Relaxed structures: Ta2MoS5Se

Shear strain was applied to Ta2MoS5Se between [100] and [010]. The strain is the decrease of the right angle between them, in hundredths of a radian. Indices refer to the conventional cell of the ordered crystal (Cm). Only the atoms relaxed in the strained cells.

Ta2MoS5Se (Cm), relaxed in rVV10:
{"group": "Cm", "cell": {"a": 5.794, "b": 10.011, "c": 6.462, "beta": 107.28}, "sites": [["Mo", "2a", 0.007, 0.5, 0.9994], ["S", "2a", 0.2559, 0, 0.2464], ["S", "4b", 0.0828, 0.3351, 0.7458], ["S", "4b", 0.2503, 0.3349, 0.2543], ["Se", "2a", 0.0814, 0, 0.7178], ["Ta", "4b", 0.4995, 0.332, 0.0009]]}

Ta2MoS5Se (Cm), relaxed in HSE06+D3(BJ):
{"group": "Cm", "cell": {"a": 5.627, "b": 9.725, "c": 6.176, "beta": 107.7}, "sites": [["Mo", "2a", 0.009, 0.5, 0.9993], ["S", "2a", 0.2623, 0, 0.2552], ["S", "4b", 0.0781, 0.3355, 0.7366], ["S", "4b", 0.253, 0.3352, 0.2626], ["Se", "2a", 0.0811, 0, 0.7114], ["Ta", "4b", 0.4974, 0.3329, 0.0007]]}

Ta2MoS5Se (Cm), +1.5% shear strain between [100] and [010], relaxed in r2SCAN+D3(BJ):
9
Lattice="2.8222 -4.9169 0.0004 2.8963 4.9598 0.0004 -1.8964 -0.0142 6.129" pbc="T T T"
Ta 2.832 -3.255 0.003
Ta 2.876 3.307 0.004
S 3.796 -1.603 1.545
S 0.999 0.006 1.498
S 3.821 1.656 1.543
Se -0.895 -0.009 4.423
S 1.906 -1.616 4.584
S 1.928 1.64 4.585
Mo 1.004 0.011 6.124

Ta2MoS5Se (Cm), +1.5% shear strain between [100] and [010], relaxed in rVV10:
9
Lattice="2.8596 -4.9836 0.0004 2.9347 5.0271 0.0004 -1.9215 -0.0144 6.1722" pbc="T T T"
Ta 2.87 -3.298 0.005
Ta 2.915 3.35 0.006
S 1.01 0.006 1.52
S 3.846 -1.626 1.57
S 3.872 1.679 1.569
Se -0.908 -0.009 4.431
S 1.932 -1.639 4.604
S 1.954 1.663 4.605
Mo 1.017 0.011 6.169

Ta2MoS5Se (Cm), +1.5% shear strain between [100] and [010], relaxed in HSE06+D3(BJ):
9
Lattice="2.7787 -4.8386 -0.001 2.8516 4.8808 -0.001 -1.87 -0.014 5.8837" pbc="T T T"
Ta 2.777 -3.21 0.003
Ta 2.821 3.261 0.003
S 3.735 -1.576 1.544
S 0.998 0.007 1.501
S 3.759 1.627 1.542
Se -0.872 -0.009 4.186
S 1.869 -1.587 4.333
S 1.89 1.61 4.334
Mo 0.996 0.011 5.878

Ta2MoS5Se (Cm), +3% shear strain between [100] and [010], relaxed in r2SCAN+D3(BJ):
9
Lattice="2.7852 -4.8955 0.0004 2.9333 4.9812 0.0004 -1.8964 -0.0285 6.129" pbc="T T T"
Ta 2.809 -3.229 0.003
Ta 2.899 3.333 0.004
S 3.784 -1.577 1.545
S 0.999 0.013 1.498
S 3.833 1.682 1.542
Se -0.895 -0.018 4.423
S 1.895 -1.604 4.583
S 1.939 1.652 4.586
Mo 1.004 0.022 6.124

Ta2MoS5Se (Cm), +3% shear strain between [100] and [010], relaxed in rVV10:
9
Lattice="2.8221 -4.9619 0.0004 2.9722 5.0488 0.0004 -1.9215 -0.0288 6.1722" pbc="T T T"
Ta 2.848 -3.272 0.005
Ta 2.938 3.376 0.006
S 1.009 0.012 1.521
S 3.834 -1.599 1.571
S 3.884 1.706 1.568
Se -0.908 -0.019 4.431
S 1.921 -1.626 4.604
S 1.966 1.676 4.606
Mo 1.017 0.023 6.169

Ta2MoS5Se (Cm), +3% shear strain between [100] and [010], relaxed in HSE06+D3(BJ):
9
Lattice="2.7422 -4.8175 -0.001 2.8881 4.9019 -0.001 -1.87 -0.028 5.8837" pbc="T T T"
Ta 2.756 -3.184 0.002
Ta 2.844 3.287 0.004
S 3.722 -1.55 1.544
S 0.998 0.013 1.501
S 3.771 1.653 1.541
Se -0.872 -0.018 4.185
S 1.858 -1.575 4.333
S 1.901 1.622 4.335
Mo 0.996 0.022 5.878

Ta2MoS5Se (Cm), +4.5% shear strain between [100] and [010], relaxed in r2SCAN+D3(BJ):
9
Lattice="2.7481 -4.874 0.0004 2.9704 5.0027 0.0004 -1.8964 -0.0427 6.129" pbc="T T T"
Ta 2.788 -3.203 0.003
Ta 2.921 3.358 0.005
S 3.771 -1.55 1.546
S 0.998 0.019 1.498
S 3.845 1.709 1.542
Se -0.895 -0.027 4.422
S 1.884 -1.591 4.583
S 1.951 1.664 4.586
Mo 1.003 0.033 6.124

Ta2MoS5Se (Cm), +4.5% shear strain between [100] and [010], relaxed in rVV10:
9
Lattice="2.7845 -4.9401 0.0004 3.0098 5.0705 0.0004 -1.9215 -0.0433 6.1722" pbc="T T T"
Ta 2.826 -3.246 0.004
Ta 2.96 3.402 0.007
S 1.009 0.018 1.521
S 3.821 -1.572 1.571
S 3.897 1.733 1.567
Se -0.908 -0.028 4.43
S 1.91 -1.613 4.604
S 1.977 1.688 4.606
Mo 1.016 0.034 6.169

Ta2MoS5Se (Cm), +4.5% shear strain between [100] and [010], relaxed in HSE06+D3(BJ):
9
Lattice="2.7057 -4.7964 -0.001 2.9246 4.923 -0.001 -1.87 -0.042 5.8837" pbc="T T T"
Ta 2.735 -3.159 0.002
Ta 2.865 3.312 0.004
S 3.71 -1.524 1.545
S 0.997 0.02 1.501
S 3.784 1.679 1.539
Se -0.872 -0.028 4.185
S 1.847 -1.563 4.333
S 1.912 1.633 4.337
Mo 0.995 0.034 5.878
